Relaxed structures from a DFT study of cyclo[CCCCHCH] adsorbed on Al-terminated RuAl(100)

They can include metastable forms and reference structures, such as a clean host or a free molecule. Learned potentials proposed many of the starting structures, and made any amorphous part.

A slab (Al48C5H2Ru36), relaxed in rev-vdW-DF2 with the first 48 atoms held:
91
Lattice="10.7907 0 0 -4.1503 9.9606 0 0 0 25" pbc="T T F"
Al 0 0 6
Al 4.15 0.83 6
Al 8.3 1.66 6
Al 1.66 2.49 6
Al 5.81 3.32 6
Al -0.83 4.15 6
Al 3.32 4.98 6
Al 7.471 5.81 6
Al 0.83 6.64 6
Al 4.98 7.471 6
Al -1.66 8.3 6
Al 2.49 9.131 6
Ru 2.075 0.415 7.496
Ru 6.225 1.245 7.496
Ru -0.415 2.075 7.496
Ru 3.735 2.905 7.496
Ru 7.886 3.735 7.496
Ru 1.245 4.565 7.496
Ru 5.395 5.395 7.496
Ru -1.245 6.225 7.496
Ru 2.905 7.056 7.496
Ru 7.055 7.886 7.496
Ru 0.415 8.716 7.496
Ru 4.565 9.546 7.496
Al 0 0 8.993
Al 4.15 0.83 8.993
Al 8.3 1.66 8.993
Al 1.66 2.49 8.993
Al 5.81 3.32 8.993
Al -0.83 4.15 8.993
Al 3.32 4.98 8.993
Al 7.471 5.81 8.993
Al 0.83 6.64 8.993
Al 4.98 7.471 8.993
Al -1.66 8.3 8.993
Al 2.49 9.131 8.993
Ru 2.075 0.415 10.489
Ru 6.225 1.245 10.489
Ru -0.415 2.075 10.489
Ru 3.735 2.905 10.489
Ru 7.886 3.735 10.489
Ru 1.245 4.565 10.489
Ru 5.395 5.395 10.489
Ru -1.245 6.225 10.489
Ru 2.905 7.056 10.489
Ru 7.055 7.886 10.489
Ru 0.415 8.716 10.489
Ru 4.565 9.546 10.489
Al 4.171 0.833 11.977
Al 8.281 1.655 11.982
Al 1.652 2.523 11.963
Al 5.813 3.3 11.982
Al -0.833 4.17 11.982
Al 3.328 4.947 11.963
Al 7.49 5.815 11.982
Al 0.809 6.638 11.977
Al 5.014 7.476 11.963
Al -1.655 8.28 11.977
Al 2.485 9.151 11.977
Al 6.607 9.955 11.963
Ru 2.055 0.428 13.429
Ru 2.925 7.042 13.429
Ru -0.431 2.086 13.533
Ru 3.732 2.871 13.547
Ru 7.886 3.735 13.53
Ru 1.248 4.599 13.547
Ru 5.412 5.384 13.533
Ru 7.085 7.901 13.546
Ru 0.415 8.716 13.484
Ru 4.535 9.529 13.547
Ru 6.195 1.199 13.597
Ru -1.215 6.271 13.596
Al 10.775 0.01 14.762
Al 8.273 1.649 14.802
Al 1.645 2.5 14.763
Al 5.811 3.291 14.802
Al -0.831 4.18 14.802
Al 3.335 4.97 14.763
Al 7.498 5.821 14.802
Al 4.996 7.46 14.763
Al 4.05 0.822 14.956
Al 0.93 6.648 14.953
Al -1.694 8.395 14.954
Al 2.524 9.036 14.956
C 0.415 8.716 15.602
C 1.411 8.055 16.433
C -0.583 9.373 16.434
C 0.987 8.329 17.799
C -0.164 9.088 17.8
H 1.512 7.977 18.689
H -0.694 9.432 18.69

A slab (Al48C5H2Ru36), relaxed in rev-vdW-DF2 with the first 48 atoms held:
91
Lattice="10.7907 0 0 -4.1503 9.9606 0 0 0 25" pbc="T T F"
Al 0 0 6
Al 4.15 0.83 6
Al 8.3 1.66 6
Al 1.66 2.49 6
Al 5.81 3.32 6
Al -0.83 4.15 6
Al 3.32 4.98 6
Al 7.471 5.81 6
Al 0.83 6.64 6
Al 4.98 7.471 6
Al -1.66 8.3 6
Al 2.49 9.131 6
Ru 2.075 0.415 7.496
Ru 6.225 1.245 7.496
Ru -0.415 2.075 7.496
Ru 3.735 2.905 7.496
Ru 7.886 3.735 7.496
Ru 1.245 4.565 7.496
Ru 5.395 5.395 7.496
Ru -1.245 6.225 7.496
Ru 2.905 7.056 7.496
Ru 7.055 7.886 7.496
Ru 0.415 8.716 7.496
Ru 4.565 9.546 7.496
Al 0 0 8.993
Al 4.15 0.83 8.993
Al 8.3 1.66 8.993
Al 1.66 2.49 8.993
Al 5.81 3.32 8.993
Al -0.83 4.15 8.993
Al 3.32 4.98 8.993
Al 7.471 5.81 8.993
Al 0.83 6.64 8.993
Al 4.98 7.471 8.993
Al -1.66 8.3 8.993
Al 2.49 9.131 8.993
Ru 2.075 0.415 10.489
Ru 6.225 1.245 10.489
Ru -0.415 2.075 10.489
Ru 3.735 2.905 10.489
Ru 7.886 3.735 10.489
Ru 1.245 4.565 10.489
Ru 5.395 5.395 10.489
Ru -1.245 6.225 10.489
Ru 2.905 7.056 10.489
Ru 7.055 7.886 10.489
Ru 0.415 8.716 10.489
Ru 4.565 9.546 10.489
Al 4.146 0.828 11.953
Al 8.301 1.657 11.961
Al 1.653 2.499 11.963
Al 5.814 3.322 11.956
Al -0.826 4.162 11.974
Al 3.315 5.002 11.999
Al 7.493 5.822 11.98
Al 0.846 6.64 11.995
Al 4.968 7.469 11.995
Al -1.681 8.285 11.974
Al 2.498 9.109 11.998
Al 6.634 9.95 11.968
Ru 2.058 0.411 13.511
Ru 6.221 1.253 13.499
Ru -0.417 2.074 13.506
Ru 3.732 2.892 13.484
Ru 7.899 3.736 13.518
Ru 1.252 4.595 13.528
Ru 5.397 5.391 13.496
Ru 0.404 8.711 13.474
Ru 4.546 9.534 13.519
Ru -1.206 6.236 13.586
Ru 2.907 7.046 13.58
Ru 7.032 7.878 13.556
Al 4.143 0.826 14.758
Al 8.3 1.647 14.778
Al 1.658 2.502 14.764
Al 5.811 3.323 14.764
Al -0.806 4.139 14.799
Al 7.46 5.802 14.791
Al -1.657 8.318 14.791
Al 6.607 9.959 14.79
Al 4.975 7.462 14.937
Al 2.448 9.265 14.937
Al 3.387 4.818 14.962
Al 0.864 6.681 15.029
C 3.348 7.059 16.055
C 2.328 8.037 16.429
C 2.969 5.747 16.592
C 1.342 7.315 17.167
C 1.761 5.939 17.284
H 0.469 7.756 17.655
H 1.18 5.16 17.783

A slab (Al48C5H2Ru36), relaxed in rev-vdW-DF2 with the first 48 atoms held:
91
Lattice="10.7907 0 0 -4.1503 9.9606 0 0 0 25" pbc="T T F"
Al 0 0 6
Al 4.15 0.83 6
Al 8.3 1.66 6
Al 1.66 2.49 6
Al 5.81 3.32 6
Al -0.83 4.15 6
Al 3.32 4.98 6
Al 7.471 5.81 6
Al 0.83 6.64 6
Al 4.98 7.471 6
Al -1.66 8.3 6
Al 2.49 9.131 6
Ru 2.075 0.415 7.496
Ru 6.225 1.245 7.496
Ru -0.415 2.075 7.496
Ru 3.735 2.905 7.496
Ru 7.886 3.735 7.496
Ru 1.245 4.565 7.496
Ru 5.395 5.395 7.496
Ru -1.245 6.225 7.496
Ru 2.905 7.056 7.496
Ru 7.055 7.886 7.496
Ru 0.415 8.716 7.496
Ru 4.565 9.546 7.496
Al 0 0 8.993
Al 4.15 0.83 8.993
Al 8.3 1.66 8.993
Al 1.66 2.49 8.993
Al 5.81 3.32 8.993
Al -0.83 4.15 8.993
Al 3.32 4.98 8.993
Al 7.471 5.81 8.993
Al 0.83 6.64 8.993
Al 4.98 7.471 8.993
Al -1.66 8.3 8.993
Al 2.49 9.131 8.993
Ru 2.075 0.415 10.489
Ru 6.225 1.245 10.489
Ru -0.415 2.075 10.489
Ru 3.735 2.905 10.489
Ru 7.886 3.735 10.489
Ru 1.245 4.565 10.489
Ru 5.395 5.395 10.489
Ru -1.245 6.225 10.489
Ru 2.905 7.056 10.489
Ru 7.055 7.886 10.489
Ru 0.415 8.716 10.489
Ru 4.565 9.546 10.489
Al 0.021 0.003 11.977
Al 4.131 0.825 11.982
Al 8.292 1.693 11.963
Al 1.663 2.47 11.982
Al 5.808 3.34 11.982
Al -0.822 4.117 11.963
Al 3.34 4.986 11.982
Al 7.45 5.808 11.977
Al 0.863 6.646 11.963
Al 4.986 7.45 11.977
Al -1.665 8.321 11.977
Al 2.456 9.125 11.963
Ru -1.226 6.212 13.429
Ru 4.546 9.558 13.428
Ru 6.209 1.256 13.533
Ru -0.419 2.041 13.547
Ru 3.735 2.905 13.53
Ru 7.889 3.769 13.546
Ru 1.261 4.554 13.533
Ru 2.935 7.072 13.547
Ru 7.055 7.886 13.484
Ru 0.385 8.699 13.547
Ru 2.045 0.369 13.596
Ru 5.426 5.441 13.596
Al 4.122 0.819 14.802
Al 8.285 1.671 14.763
Al 1.661 2.461 14.801
Al 5.81 3.35 14.802
Al -0.815 4.14 14.763
Al 3.348 4.991 14.802
Al 0.846 6.63 14.762
Al 2.474 9.14 14.763
Al 7.571 5.818 14.955
Al 4.948 7.566 14.954
Al -1.629 8.206 14.954
Al 6.54 9.954 14.955
C 7.055 7.886 15.602
C -2.742 7.223 16.434
C 6.06 8.548 16.433
C 7.627 7.504 17.8
C 6.48 8.268 17.799
H -2.638 7.154 18.69
H 5.955 8.617 18.69

A slab (Al48C5H2Ru36), relaxed in rev-vdW-DF2 with the first 48 atoms held:
91
Lattice="10.7907 0 0 -4.1503 9.9606 0 0 0 25" pbc="T T F"
Al 0 0 6
Al 4.15 0.83 6
Al 8.3 1.66 6
Al 1.66 2.49 6
Al 5.81 3.32 6
Al -0.83 4.15 6
Al 3.32 4.98 6
Al 7.471 5.81 6
Al 0.83 6.64 6
Al 4.98 7.471 6
Al -1.66 8.3 6
Al 2.49 9.131 6
Ru 2.075 0.415 7.496
Ru 6.225 1.245 7.496
Ru -0.415 2.075 7.496
Ru 3.735 2.905 7.496
Ru 7.886 3.735 7.496
Ru 1.245 4.565 7.496
Ru 5.395 5.395 7.496
Ru -1.245 6.225 7.496
Ru 2.905 7.056 7.496
Ru 7.055 7.886 7.496
Ru 0.415 8.716 7.496
Ru 4.565 9.546 7.496
Al 0 0 8.993
Al 4.15 0.83 8.993
Al 8.3 1.66 8.993
Al 1.66 2.49 8.993
Al 5.81 3.32 8.993
Al -0.83 4.15 8.993
Al 3.32 4.98 8.993
Al 7.471 5.81 8.993
Al 0.83 6.64 8.993
Al 4.98 7.471 8.993
Al -1.66 8.3 8.993
Al 2.49 9.131 8.993
Ru 2.075 0.415 10.489
Ru 6.225 1.245 10.489
Ru -0.415 2.075 10.489
Ru 3.735 2.905 10.489
Ru 7.886 3.735 10.489
Ru 1.245 4.565 10.489
Ru 5.395 5.395 10.489
Ru -1.245 6.225 10.489
Ru 2.905 7.056 10.489
Ru 7.055 7.886 10.489
Ru 0.415 8.716 10.489
Ru 4.565 9.546 10.489
Al 0.021 0.016 11.974
Al 4.162 0.832 11.996
Al 8.285 1.661 11.995
Al 1.637 2.478 11.98
Al 5.815 3.299 11.999
Al -0.834 4.139 11.974
Al 3.317 4.978 11.956
Al 7.478 5.802 11.963
Al 0.829 6.644 11.961
Al 4.985 7.473 11.954
Al -1.654 8.311 11.968
Al 2.482 9.152 11.998
Ru 3.734 2.909 13.498
Ru 7.879 3.706 13.527
Ru 1.232 4.564 13.518
Ru 5.399 5.408 13.484
Ru -1.243 6.226 13.506
Ru 2.91 7.047 13.497
Ru 7.072 7.89 13.512
Ru 0.434 8.727 13.518
Ru 4.576 9.55 13.476
Ru 2.099 0.423 13.557
Ru 6.224 1.254 13.58
Ru -0.455 2.064 13.588
Al 1.67 2.499 14.791
Al -0.854 4.162 14.798
Al 3.32 4.978 14.764
Al 7.473 5.799 14.763
Al 0.831 6.653 14.777
Al 4.987 7.474 14.758
Al -1.627 8.302 14.79
Al 6.638 9.943 14.792
Al 4.157 0.838 14.938
Al 2.531 8.993 14.936
Al 8.265 1.621 15.032
Al 5.745 3.482 14.961
C 5.787 1.237 16.055
C 6.801 0.254 16.433
C 6.175 2.549 16.585
C 7.791 0.972 17.169
C 7.382 2.352 17.278
H 8.664 0.53 17.656
H 7.968 3.129 17.776
